Relaxed structures: Cmcm SnSe(111) on R-3m BaGeF6(01-12)

2 cells of SnSe(111) on 2 of BaGeF6(01-12), with [11-2] along [2-1-10]; the film is strained by +0.8% and −4.5% in the plane and +1.5% along its normal. The learned potential PET-MAD placed the film on the substrate, for up to three pairs of terminations. DFT then relaxed up to 6 Å on each side of the interface, with the rest of the substrate held and the rest of the film rigid, and the same atoms of each slab alone.

The interface (12 Ba, 72 F, 12 Ge, 32 Se and 32 Sn atoms), relaxed in r2SCAN+rVV10:
160
Lattice="0 7.2708 0 -9.6243 0 0 0 0 56" pbc="T T F"
F -6.638 7.266 7.165
F -1.825 7.266 7.165
F -9.541 1.364 8.21
F -4.729 1.364 8.21
F -9.545 5.893 8.212
F -4.733 5.893 8.212
Ge -5.806 7.266 8.691
Ge -0.993 7.266 8.691
Ba -8.167 3.631 8.929
Ba -3.355 3.631 8.929
F -6.974 1.253 9.397
F -2.162 1.253 9.397
F -6.974 6.013 9.405
F -2.162 6.013 9.405
F -5.825 3.633 10.239
F -1.013 3.633 10.239
F -5.059 7.268 10.362
F -0.247 7.268 10.362
F -8.778 2.394 11.327
F -3.966 2.394 11.327
F -8.779 4.873 11.324
F -3.967 4.873 11.324
Ba -7.524 0 11.83
Ba -2.712 0 11.83
Ge -5.125 3.634 11.925
Ge -0.312 3.634 11.925
F -6.286 2.392 12.479
F -1.474 2.392 12.479
F -6.286 4.878 12.477
F -1.474 4.878 12.477
F -5.184 0 13.344
F -0.372 0 13.344
F -9.206 3.635 13.563
F -4.393 3.635 13.563
F -8.101 1.254 14.405
F -3.289 1.254 14.405
F -8.101 6.017 14.405
F -3.289 6.017 14.405
Ge -9.26 0 14.993
Ge -4.448 0 14.993
Ba -6.854 3.635 14.993
Ba -2.042 3.635 14.993
F -5.607 1.254 15.58
F -0.795 1.254 15.58
F -5.607 6.017 15.58
F -0.795 6.017 15.58
F -9.315 3.635 16.422
F -4.503 3.635 16.422
F -8.525 0 16.642
F -3.713 0 16.642
F -7.421 2.381 17.484
F -2.608 2.381 17.484
F -7.421 4.889 17.484
F -2.608 4.889 17.484
Ba -6.174 0 18.071
Ba -1.361 0 18.071
Ge -8.58 3.635 18.071
Ge -3.768 3.635 18.071
F -4.926 2.381 18.658
F -0.114 2.381 18.658
F -4.926 4.889 18.658
F -0.114 4.889 18.658
F -8.634 0 19.501
F -3.822 0 19.501
F -7.844 3.635 19.72
F -3.032 3.635 19.72
F -6.78 1.277 20.566
F -1.989 1.282 20.604
F -6.722 6.06 20.603
F -1.91 6.066 20.598
Ge -7.909 0.015 21.152
Ge -3.113 0.006 21.16
Ba -5.507 3.621 21.186
Ba -0.67 3.654 21.15
F -9.118 1.217 21.709
F -4.216 5.985 21.746
F -4.328 1.193 21.75
F -9.011 6.006 21.763
F -7.914 3.477 22.594
F -3.179 3.534 22.565
F -2.424 0.037 22.846
F -7.207 0.098 22.834
F -1.157 2.42 23.514
F -6.124 4.938 23.528
F -1.343 4.915 23.524
F -5.978 2.464 23.828
Ba -0.057 0.044 24.18
Ge -2.404 3.58 24.191
Ba -4.871 7.211 24.214
Ge -7.26 3.691 24.277
F -8.462 4.987 24.591
F -3.341 2.15 24.743
F -3.548 4.832 24.766
F -8.272 2.331 24.871
F -1.47 3.604 25.701
F -6.527 4.022 25.845
Sn -1.773 5.059 27.638
Se -8.624 6.981 27.592
Sn -6.596 1.586 27.771
Se -3.896 3.363 27.767
Se -4.779 6.907 27.916
Sn -2.565 1.157 28.446
Se -9.583 3.262 28.38
Sn -7.292 4.8 28.431
Sn -9.374 0.271 30.325
Sn -4.504 3.954 30.361
Se -6.664 2.002 30.549
Se -1.887 5.659 30.539
Se -2.873 1.927 31.136
Sn -0.429 3.42 31.197
Se -7.707 5.601 31.171
Sn -5.304 7.045 31.41
Sn -7.274 2.708 33.336
Sn -2.462 6.344 33.336
Se -0.036 0.674 33.549
Se -4.848 4.309 33.549
Se -5.801 0.607 34.128
Se -0.988 4.243 34.128
Sn -3.393 2.184 34.311
Sn -8.205 5.82 34.311
Sn -0.513 1.437 36.285
Sn -5.325 5.072 36.285
Se -7.711 3.038 36.498
Se -2.899 6.673 36.498
Se -3.851 2.971 37.077
Se -8.663 6.607 37.077
Sn -6.256 0.913 37.26
Sn -1.444 4.548 37.26
Sn -3.376 0.166 39.234
Sn -8.188 3.801 39.234
Se -0.949 1.766 39.447
Se -5.761 5.402 39.447
Se -6.714 1.7 40.026
Se -1.902 5.335 40.026
Sn -4.306 3.277 40.209
Sn -9.118 6.912 40.209
Sn -1.426 2.53 42.183
Sn -6.239 6.165 42.183
Se -3.812 0.495 42.396
Se -8.624 4.13 42.396
Se -9.577 0.428 42.975
Se -4.765 4.064 42.975
Sn -7.169 2.005 43.158
Sn -2.357 5.641 43.158
Sn -4.446 1.305 45.309
Sn -9.258 4.94 45.309
Se -2.024 2.741 45.377
Se -6.837 6.377 45.377
Se -7.839 2.672 46.008
Se -3.027 6.307 46.008
Sn -0.349 0.802 46.165
Sn -5.162 4.437 46.165
Sn -2.321 3.512 48.052
Sn -7.133 7.147 48.052
Se -4.877 1.431 48.188
Se -0.065 5.067 48.188
Se -1.004 1.326 48.819
Sn -7.901 3.161 48.793
Se -5.816 4.961 48.819
Sn -3.088 6.796 48.793

The strained slab of Cmcm SnSe(111) alone (32 Se and 32 Sn atoms), relaxed in r2SCAN+rVV10:
64
Lattice="0 7.2708 0 -9.6243 0 0 0 0 34.56" pbc="T T F"
Se -3.813 3.304 6.7
Se -8.626 6.939 6.7
Sn -6.55 1.484 6.757
Sn -1.737 5.119 6.757
Se -9.586 3.21 7.331
Se -4.774 6.846 7.331
Sn -2.512 1.122 7.523
Sn -7.324 4.757 7.523
Sn -9.301 0.259 9.343
Sn -4.489 3.895 9.343
Se -6.661 1.995 9.542
Se -1.849 5.631 9.542
Se -2.847 1.912 10.183
Se -7.659 5.547 10.183
Sn -0.413 3.373 10.253
Sn -5.225 7.008 10.253
Sn -7.282 2.659 12.363
Sn -2.47 6.294 12.363
Se -0.044 0.624 12.576
Se -4.856 4.259 12.576
Se -5.808 0.557 13.155
Se -0.996 4.193 13.155
Sn -3.401 2.134 13.338
Sn -8.213 5.77 13.338
Sn -0.521 1.387 15.312
Sn -5.333 5.022 15.312
Se -7.718 2.988 15.525
Se -2.906 6.623 15.525
Se -3.859 2.921 16.105
Se -8.671 6.557 16.105
Sn -6.263 0.863 16.287
Sn -1.451 4.498 16.287
Sn -3.384 0.116 18.262
Sn -8.196 3.751 18.262
Se -0.957 1.716 18.474
Se -5.769 5.352 18.474
Se -6.722 1.65 19.053
Se -1.91 5.285 19.053
Sn -4.314 3.227 19.236
Sn -9.126 6.862 19.236
Sn -1.434 2.48 21.211
Sn -6.246 6.115 21.211
Se -3.82 0.445 21.424
Se -8.632 4.08 21.424
Se -9.585 0.378 22.003
Se -4.773 4.014 22.003
Sn -7.177 1.955 22.185
Sn -2.365 5.591 22.185
Sn -4.454 1.255 24.337
Sn -9.266 4.89 24.337
Se -2.032 2.691 24.404
Se -6.844 6.327 24.404
Se -7.847 2.622 25.036
Se -3.035 6.257 25.036
Sn -0.357 0.752 25.193
Sn -5.169 4.388 25.193
Sn -2.329 3.462 27.08
Sn -7.141 7.097 27.08
Se -4.885 1.381 27.215
Se -0.072 5.017 27.215
Se -1.011 1.276 27.846
Sn -7.908 3.111 27.82
Se -5.824 4.911 27.846
Sn -3.096 6.746 27.82
